Relaxed structures from a DFT study of SiMe4 adsorbed on bare NiSi(010), in the setting Pnma, whose b is the shortest axis

They can include metastable forms and reference structures, such as a clean host or a free molecule. Learned potentials proposed many of the starting structures, and made any amorphous part.

A slab (C4H12Ni40Si41), relaxed in r2SCAN+rVV10 with the first 32 atoms held:
97
Lattice="10.1792 0 0 0 11.0949 0 0 0 28" pbc="T T F"
Si 4.181 0.468 5
Si 9.271 0.468 5
Si 1.636 2.305 5
Si 6.726 2.305 5
Ni 5.048 3.819 5
Ni 10.138 3.819 5
Ni 2.503 4.502 5
Ni 7.593 4.502 5
Si 4.181 6.016 5
Si 9.271 6.016 5
Si 1.636 7.853 5
Si 6.726 7.853 5
Ni 5.048 9.367 5
Ni 10.138 9.367 5
Ni 2.503 10.049 5
Ni 7.593 10.049 5
Ni 2.586 1.046 6.674
Ni 7.676 1.046 6.674
Ni 0.041 1.728 6.674
Ni 5.131 1.728 6.674
Si 3.453 3.242 6.674
Si 8.543 3.242 6.674
Si 0.908 5.079 6.674
Si 5.998 5.079 6.674
Ni 2.586 6.593 6.674
Ni 7.676 6.593 6.674
Ni 0.041 7.276 6.674
Ni 5.131 7.276 6.674
Si 3.453 8.79 6.674
Si 8.543 8.79 6.674
Si 0.908 10.627 6.674
Si 5.998 10.627 6.674
Si 4.184 5.857 8.201
Si 9.27 5.859 8.203
Si 1.635 8.013 8.204
Si 6.722 8.01 8.207
Ni 2.471 4.41 8.345
Si 4.16 0.565 8.413
Si 9.265 0.566 8.422
Si 1.62 2.212 8.416
Si 6.715 2.214 8.416
Ni 5.031 3.73 8.375
Ni 10.117 3.73 8.371
Ni 7.563 4.411 8.355
Ni 5.011 9.466 8.378
Ni 10.111 9.463 8.365
Ni 2.483 10.138 8.374
Ni 7.581 10.14 8.359
Ni 2.583 6.605 9.635
Ni 0.04 7.253 9.648
Ni 5.118 7.261 9.649
Ni 7.675 6.612 9.653
Si 0.888 5.147 9.924
Si 5.975 5.159 9.924
Si 8.516 8.713 9.918
Si 3.39 8.713 9.96
Ni 2.539 1.11 10.232
Ni 7.641 1.105 10.23
Ni 0.002 1.671 10.245
Ni 5.088 1.686 10.22
Si 3.478 3.333 10.166
Si 8.578 3.322 10.171
Si 0.977 10.525 10.199
Si 6.079 10.547 10.159
Ni 7.555 4.935 11.536
Ni 2.467 4.951 11.544
Ni 5.03 8.944 11.503
Ni 10.093 8.922 11.527
Si 4.137 11.08 11.515
Si 9.221 0.015 11.618
Si 1.586 2.766 11.634
Si 6.679 2.755 11.631
Ni 4.975 4.177 11.608
Ni 10.062 4.187 11.617
Si 4.285 6.403 11.609
Si 9.354 6.411 11.609
Si 1.696 7.405 11.588
Si 6.82 7.453 11.615
Ni 7.53 9.673 11.63
Ni 2.429 9.639 11.735
H 1.715 10.687 13.358
H 3.668 1.954 13.838
H 2.876 9.542 14.148
C 2.024 10.213 14.311
H 4.792 0.814 14.592
H 0.709 2.061 14.714
H 1.177 9.616 14.656
C 3.933 1.464 14.782
Si 2.485 0.512 15.492
H 4.261 2.251 15.467
C 1.007 1.642 15.68
H 0.146 1.108 16.089
H 1.227 2.48 16.345
H 3.829 10.209 17.043
C 2.961 10.865 17.141
H 2.144 10.275 17.563
H 3.215 0.55 17.864

A slab (C4H12Ni40Si41), relaxed in r2SCAN+rVV10 with the first 32 atoms held:
97
Lattice="10.1792 0 0 0 11.0949 0 0 0 28" pbc="T T F"
Si 4.181 0.468 5
Si 9.271 0.468 5
Si 1.636 2.305 5
Si 6.726 2.305 5
Ni 5.048 3.819 5
Ni 10.138 3.819 5
Ni 2.503 4.502 5
Ni 7.593 4.502 5
Si 4.181 6.016 5
Si 9.271 6.016 5
Si 1.636 7.853 5
Si 6.726 7.853 5
Ni 5.048 9.367 5
Ni 10.138 9.367 5
Ni 2.503 10.049 5
Ni 7.593 10.049 5
Ni 2.586 1.046 6.674
Ni 7.676 1.046 6.674
Ni 0.041 1.728 6.674
Ni 5.131 1.728 6.674
Si 3.453 3.242 6.674
Si 8.543 3.242 6.674
Si 0.908 5.079 6.674
Si 5.998 5.079 6.674
Ni 2.586 6.593 6.674
Ni 7.676 6.593 6.674
Ni 0.041 7.276 6.674
Ni 5.131 7.276 6.674
Si 3.453 8.79 6.674
Si 8.543 8.79 6.674
Si 0.908 10.627 6.674
Si 5.998 10.627 6.674
Si 4.181 5.855 8.204
Si 9.266 5.861 8.207
Si 1.634 8.009 8.203
Si 6.73 8.01 8.203
Ni 5.018 9.459 8.348
Si 4.165 0.563 8.417
Si 9.258 0.562 8.416
Si 1.627 2.209 8.421
Si 6.706 2.209 8.416
Ni 5.028 3.729 8.372
Ni 10.123 3.729 8.363
Ni 2.476 4.405 8.365
Ni 7.556 4.405 8.37
Ni 10.106 9.458 8.354
Ni 2.483 10.139 8.374
Ni 7.576 10.138 8.373
Ni 2.584 6.613 9.645
Ni 5.13 7.26 9.637
Ni 7.664 6.607 9.655
Ni 0.04 7.258 9.655
Si 0.879 5.157 9.918
Si 3.432 8.715 9.921
Si 8.519 8.711 9.926
Si 5.942 5.15 9.957
Ni 2.542 1.101 10.241
Ni 7.633 1.092 10.227
Ni 0.001 1.671 10.232
Ni 5.087 1.668 10.234
Si 3.52 3.342 10.196
Si 8.608 3.323 10.158
Si 0.935 10.549 10.169
Si 6.034 10.537 10.166
Ni 2.457 4.947 11.525
Ni 7.57 4.925 11.516
Ni 5.013 8.919 11.538
Ni 10.099 8.934 11.538
Si 4.128 0.001 11.608
Si 9.224 0.021 11.641
Si 1.582 2.761 11.609
Si 6.689 2.777 11.554
Ni 10.069 4.193 11.624
Si 9.363 6.415 11.616
Si 4.247 6.454 11.588
Si 1.719 7.456 11.607
Si 6.829 7.463 11.614
Ni 2.423 9.681 11.61
Ni 7.521 9.689 11.615
Ni 4.976 4.22 11.723
H 4.256 3.24 13.342
H 5.956 0.729 13.876
H 2.867 0.829 14.34
H 5.423 4.216 14.317
C 4.497 3.635 14.351
H 3.678 4.299 14.634
C 6.102 1.093 14.899
H 7.037 1.66 14.918
C 3.065 1.151 15.367
H 6.235 0.213 15.534
Si 4.654 2.131 15.475
H 2.209 1.746 15.696
H 3.105 0.252 15.988
C 4.942 2.706 17.23
H 5.86 3.294 17.31
H 4.117 3.328 17.585
H 5.033 1.856 17.911

A slab (C4H12Ni40Si41), relaxed in r2SCAN+rVV10 with the first 32 atoms held:
97
Lattice="10.1792 0 0 0 11.0949 0 0 0 28" pbc="T T F"
Si 4.181 0.468 5
Si 9.271 0.468 5
Si 1.636 2.305 5
Si 6.726 2.305 5
Ni 5.048 3.819 5
Ni 10.138 3.819 5
Ni 2.503 4.502 5
Ni 7.593 4.502 5
Si 4.181 6.016 5
Si 9.271 6.016 5
Si 1.636 7.853 5
Si 6.726 7.853 5
Ni 5.048 9.367 5
Ni 10.138 9.367 5
Ni 2.503 10.049 5
Ni 7.593 10.049 5
Ni 2.586 1.046 6.674
Ni 7.676 1.046 6.674
Ni 0.041 1.728 6.674
Ni 5.131 1.728 6.674
Si 3.453 3.242 6.674
Si 8.543 3.242 6.674
Si 0.908 5.079 6.674
Si 5.998 5.079 6.674
Ni 2.586 6.593 6.674
Ni 7.676 6.593 6.674
Ni 0.041 7.276 6.674
Ni 5.131 7.276 6.674
Si 3.453 8.79 6.674
Si 8.543 8.79 6.674
Si 0.908 10.627 6.674
Si 5.998 10.627 6.674
Si 4.184 5.86 8.208
Si 9.264 5.862 8.208
Si 1.637 8.01 8.204
Si 6.728 8.004 8.206
Ni 5.018 9.454 8.342
Si 4.168 0.561 8.418
Si 9.255 0.558 8.414
Si 1.629 2.21 8.421
Si 6.704 2.208 8.418
Ni 5.029 3.732 8.367
Ni 10.123 3.73 8.367
Ni 2.479 4.407 8.368
Ni 7.554 4.407 8.366
Ni 10.107 9.457 8.354
Ni 2.484 10.139 8.37
Ni 7.573 10.134 8.375
Ni 2.588 6.619 9.651
Ni 7.663 6.604 9.662
Ni 0.04 7.261 9.654
Ni 5.131 7.261 9.651
Si 0.881 5.164 9.915
Si 3.439 8.727 9.927
Si 8.517 8.71 9.926
Si 5.942 5.145 9.962
Ni 2.55 1.096 10.236
Ni 7.628 1.086 10.226
Ni 5.091 1.663 10.236
Ni 10.176 1.671 10.225
Si 3.535 3.338 10.192
Si 8.59 3.314 10.15
Si 0.943 10.549 10.167
Si 6.013 10.535 10.164
Ni 2.461 4.935 11.515
Ni 7.569 4.915 11.52
Ni 10.1 8.939 11.535
Si 9.223 0.021 11.629
Si 1.582 2.757 11.575
Si 6.689 2.762 11.58
Ni 10.064 4.181 11.605
Si 4.244 6.45 11.598
Si 9.363 6.406 11.609
Si 1.726 7.475 11.603
Si 6.828 7.47 11.615
Ni 5.01 8.924 11.555
Ni 2.431 9.696 11.615
Ni 7.516 9.698 11.604
Si 4.139 0.02 11.659
Ni 4.98 4.215 11.729
H 4.11 3.355 13.378
H 5.163 4.501 14.293
H 1.672 5.057 14.267
C 4.599 3.565 14.351
H 1.755 1.983 14.548
H 5.297 2.749 14.551
C 2.148 5.156 15.247
H 2.732 6.08 15.233
C 2.209 2.1 15.538
Si 3.218 3.673 15.63
H 2.825 1.216 15.723
H 1.354 5.274 15.989
H 1.398 2.1 16.27
C 3.989 3.85 17.325
H 4.601 4.753 17.389
H 4.629 2.997 17.563
H 3.222 3.916 18.1

A slab (C4H12Ni40Si41), relaxed in r2SCAN+rVV10 with the first 32 atoms held:
97
Lattice="10.1792 0 0 0 11.0949 0 0 0 28" pbc="T T F"
Si 4.181 0.468 5
Si 9.271 0.468 5
Si 1.636 2.305 5
Si 6.726 2.305 5
Ni 5.048 3.819 5
Ni 10.138 3.819 5
Ni 2.503 4.502 5
Ni 7.593 4.502 5
Si 4.181 6.016 5
Si 9.271 6.016 5
Si 1.636 7.853 5
Si 6.726 7.853 5
Ni 5.048 9.367 5
Ni 10.138 9.367 5
Ni 2.503 10.049 5
Ni 7.593 10.049 5
Ni 2.586 1.046 6.674
Ni 7.676 1.046 6.674
Ni 0.041 1.728 6.674
Ni 5.131 1.728 6.674
Si 3.453 3.242 6.674
Si 8.543 3.242 6.674
Si 0.908 5.079 6.674
Si 5.998 5.079 6.674
Ni 2.586 6.593 6.674
Ni 7.676 6.593 6.674
Ni 0.041 7.276 6.674
Ni 5.131 7.276 6.674
Si 3.453 8.79 6.674
Si 8.543 8.79 6.674
Si 0.908 10.627 6.674
Si 5.998 10.627 6.674
Si 4.178 5.867 8.21
Si 9.274 5.863 8.21
Si 1.638 8.001 8.211
Si 6.725 8.006 8.208
Si 4.165 0.562 8.418
Si 9.256 0.561 8.419
Si 1.621 2.212 8.418
Si 6.711 2.212 8.419
Ni 5.03 3.733 8.375
Ni 10.12 3.732 8.369
Ni 2.471 4.414 8.352
Ni 7.565 4.41 8.361
Ni 5.017 9.458 8.354
Ni 10.11 9.454 8.351
Ni 2.486 10.134 8.37
Ni 7.574 10.137 8.375
Ni 2.583 6.608 9.669
Ni 7.677 6.612 9.656
Ni 0.043 7.255 9.664
Ni 5.129 7.263 9.661
Si 0.882 5.146 9.938
Si 5.971 5.163 9.923
Si 3.429 8.717 9.931
Si 8.524 8.714 9.926
Ni 2.542 1.096 10.231
Ni 7.63 1.097 10.234
Ni 0.003 1.676 10.23
Ni 5.079 1.677 10.235
Si 3.477 3.321 10.159
Si 8.593 3.324 10.172
Si 0.945 10.543 10.161
Si 6.02 10.552 10.167
Ni 2.469 4.926 11.542
Ni 7.554 4.932 11.525
Ni 5.011 8.942 11.541
Ni 10.104 8.938 11.537
Si 4.13 0.025 11.638
Si 9.226 0.015 11.606
Si 1.599 2.751 11.628
Si 6.666 2.765 11.588
Ni 4.965 4.181 11.606
Ni 10.066 4.179 11.643
Si 4.27 6.409 11.615
Si 9.359 6.407 11.614
Si 1.731 7.469 11.62
Si 6.818 7.469 11.609
Ni 2.428 9.695 11.618
Ni 7.516 9.696 11.607
H 9.265 2.491 13.597
H 6.908 0.461 13.857
C 9.068 2.832 14.621
H 8.392 3.689 14.56
H 9.772 10.716 14.736
H 5.995 1.645 14.801
C 6.736 0.843 14.87
H 10.017 3.177 15.04
H 6.289 0.031 15.45
Si 8.335 1.439 15.649
C 9.552 0.019 15.731
H 0.32 0.331 16.179
H 9.156 10.291 16.331
C 7.986 2.075 17.374
H 7.281 2.908 17.354
H 8.9 2.426 17.859
H 7.557 1.292 18.004

A slab (C4H12Ni40Si41), relaxed in rev-vdW-DF2 with the first 32 atoms held:
97
Lattice="10.2708 0 0 0 11.1947 0 0 0 28.252" pbc="T T F"
Si 4.219 0.472 5.045
Si 9.354 0.472 5.045
Si 1.651 2.326 5.045
Si 6.787 2.326 5.045
Ni 5.093 3.853 5.045
Ni 10.229 3.853 5.045
Ni 2.526 4.543 5.045
Ni 7.661 4.543 5.045
Si 4.219 6.07 5.045
Si 9.354 6.07 5.045
Si 1.651 7.924 5.045
Si 6.787 7.924 5.045
Ni 5.093 9.451 5.045
Ni 10.229 9.451 5.045
Ni 2.526 10.139 5.045
Ni 7.661 10.139 5.045
Ni 2.609 1.055 6.734
Ni 7.745 1.055 6.734
Ni 0.041 1.744 6.734
Ni 5.177 1.744 6.734
Si 3.484 3.271 6.734
Si 8.62 3.271 6.734
Si 0.916 5.125 6.734
Si 6.052 5.125 6.734
Ni 2.609 6.652 6.734
Ni 7.745 6.652 6.734
Ni 0.041 7.341 6.734
Ni 5.177 7.341 6.734
Si 3.484 8.869 6.734
Si 8.62 8.869 6.734
Si 0.916 10.723 6.734
Si 6.052 10.723 6.734
Si 4.196 0.475 8.415
Si 9.333 0.473 8.413
Si 1.63 2.323 8.418
Si 6.767 2.325 8.412
Ni 5.08 3.849 8.413
Ni 10.213 3.849 8.415
Ni 2.511 4.535 8.415
Ni 7.645 4.537 8.412
Si 4.2 6.056 8.4
Si 9.334 6.057 8.399
Si 1.631 7.939 8.4
Si 6.767 7.937 8.399
Ni 5.077 9.457 8.413
Ni 10.214 9.459 8.416
Ni 2.511 10.145 8.416
Ni 7.647 10.145 8.41
Ni 2.596 1.077 10.114
Ni 7.73 1.078 10.101
Ni 0.02 1.722 10.104
Ni 5.168 1.722 10.101
Si 3.506 3.277 10.114
Si 8.624 3.275 10.113
Si 0.919 5.139 10.095
Si 6.061 5.132 10.099
Ni 2.598 6.673 10.062
Ni 7.733 6.673 10.066
Ni 0.027 7.324 10.064
Ni 5.167 7.321 10.066
Si 3.49 8.86 10.101
Si 8.623 8.864 10.098
Si 0.93 10.72 10.121
Si 6.073 10.714 10.109
Ni 2.491 4.572 11.641
Ni 5.065 9.423 11.648
Si 4.239 0.356 11.713
Si 9.35 0.372 11.74
Si 1.641 2.448 11.702
Si 6.793 2.424 11.745
Ni 5.06 3.883 11.661
Ni 10.181 3.89 11.654
Ni 7.625 4.563 11.656
Si 4.233 6.027 11.741
Si 9.361 6.032 11.742
Si 1.659 7.963 11.739
Si 6.804 7.965 11.745
Ni 10.191 9.43 11.651
Ni 2.49 10.108 11.668
Ni 7.622 10.11 11.665
H 1.82 11.137 13.95
H 3.619 2.605 14.093
H 0.541 2.663 14.667
H 2.998 10.356 15.036
C 2.087 10.975 15.011
C 3.803 2.345 15.15
H 4.723 1.74 15.189
H 1.268 10.392 15.463
C 0.777 2.466 15.726
H 3.997 3.288 15.687
Si 2.336 1.426 15.898
H 10.178 1.957 16.171
H 0.886 3.442 16.225
C 2.681 1.094 17.718
H 3.591 0.49 17.847
H 1.848 0.549 18.188
H 2.821 2.034 18.274

A slab (C4H12Ni40Si41), relaxed in vdW-DF2 with the first 32 atoms held:
97
Lattice="10.5823 0 0 0 11.5342 0 0 0 29.1088" pbc="T T F"
Si 4.347 0.486 5.198
Si 9.638 0.486 5.198
Si 1.701 2.396 5.198
Si 6.992 2.396 5.198
Ni 5.248 3.97 5.198
Ni 10.54 3.97 5.198
Ni 2.602 4.68 5.198
Ni 7.894 4.68 5.198
Si 4.347 6.254 5.198
Si 9.638 6.254 5.198
Si 1.701 8.164 5.198
Si 6.992 8.164 5.198
Ni 5.248 9.738 5.198
Ni 10.54 9.738 5.198
Ni 2.602 10.447 5.198
Ni 7.894 10.447 5.198
Ni 2.688 1.087 6.938
Ni 7.98 1.087 6.938
Ni 0.043 1.796 6.938
Ni 5.334 1.796 6.938
Si 3.59 3.37 6.938
Si 8.881 3.37 6.938
Si 0.944 5.28 6.938
Si 6.236 5.28 6.938
Ni 2.688 6.854 6.938
Ni 7.98 6.854 6.938
Ni 0.043 7.564 6.938
Ni 5.334 7.564 6.938
Si 3.59 9.138 6.938
Si 8.881 9.138 6.938
Si 0.944 11.048 6.938
Si 6.236 11.048 6.938
Si 4.309 0.467 8.647
Si 9.6 0.467 8.647
Si 1.663 2.416 8.648
Si 6.956 2.417 8.646
Si 4.311 6.231 8.645
Si 9.6 6.232 8.645
Si 1.664 8.187 8.645
Si 6.956 8.186 8.645
Ni 5.252 3.999 8.663
Ni 10.541 4 8.666
Ni 2.606 4.649 8.667
Ni 7.896 4.65 8.664
Ni 5.251 9.768 8.665
Ni 10.542 9.77 8.666
Ni 2.605 10.418 8.666
Ni 7.896 10.418 8.662
Ni 2.654 1.139 10.383
Ni 7.944 1.14 10.382
Ni 0.002 1.744 10.383
Ni 5.303 1.743 10.379
Si 3.621 3.331 10.399
Si 8.896 3.33 10.4
Si 0.961 5.329 10.394
Si 6.258 5.322 10.398
Ni 2.654 6.906 10.372
Ni 7.944 6.907 10.375
Ni 0.006 7.514 10.373
Ni 5.3 7.51 10.375
Si 3.611 9.092 10.398
Si 8.899 9.097 10.397
Si 0.966 11.088 10.402
Si 6.262 11.085 10.399
Ni 5.229 4 11.932
Ni 10.51 4.005 11.924
Ni 2.581 4.666 11.917
Ni 7.871 4.658 11.932
Ni 5.229 9.753 11.927
Ni 10.515 9.759 11.926
Ni 2.582 10.418 11.929
Ni 7.87 10.416 11.934
Si 1.677 2.532 12.033
Si 4.34 0.358 12.055
Si 9.615 0.364 12.072
Si 6.977 2.515 12.079
Si 4.333 6.142 12.072
Si 9.618 6.146 12.072
Si 1.684 8.275 12.067
Si 6.979 8.273 12.073
H 1.862 11.25 14.609
H 3.504 2.451 14.7
H 0.348 2.455 15.009
C 1.981 11.189 15.697
C 3.587 2.308 15.782
H 2.885 10.605 15.894
H 4.516 1.76 15.972
C 0.496 2.347 16.088
H 1.128 10.623 16.085
H 3.688 3.3 16.234
Si 2.083 1.381 16.478
H 10.197 1.841 16.494
H 0.528 3.354 16.517
C 2.269 1.212 18.358
H 3.177 0.661 18.619
H 1.42 0.678 18.795
H 2.326 2.192 18.84
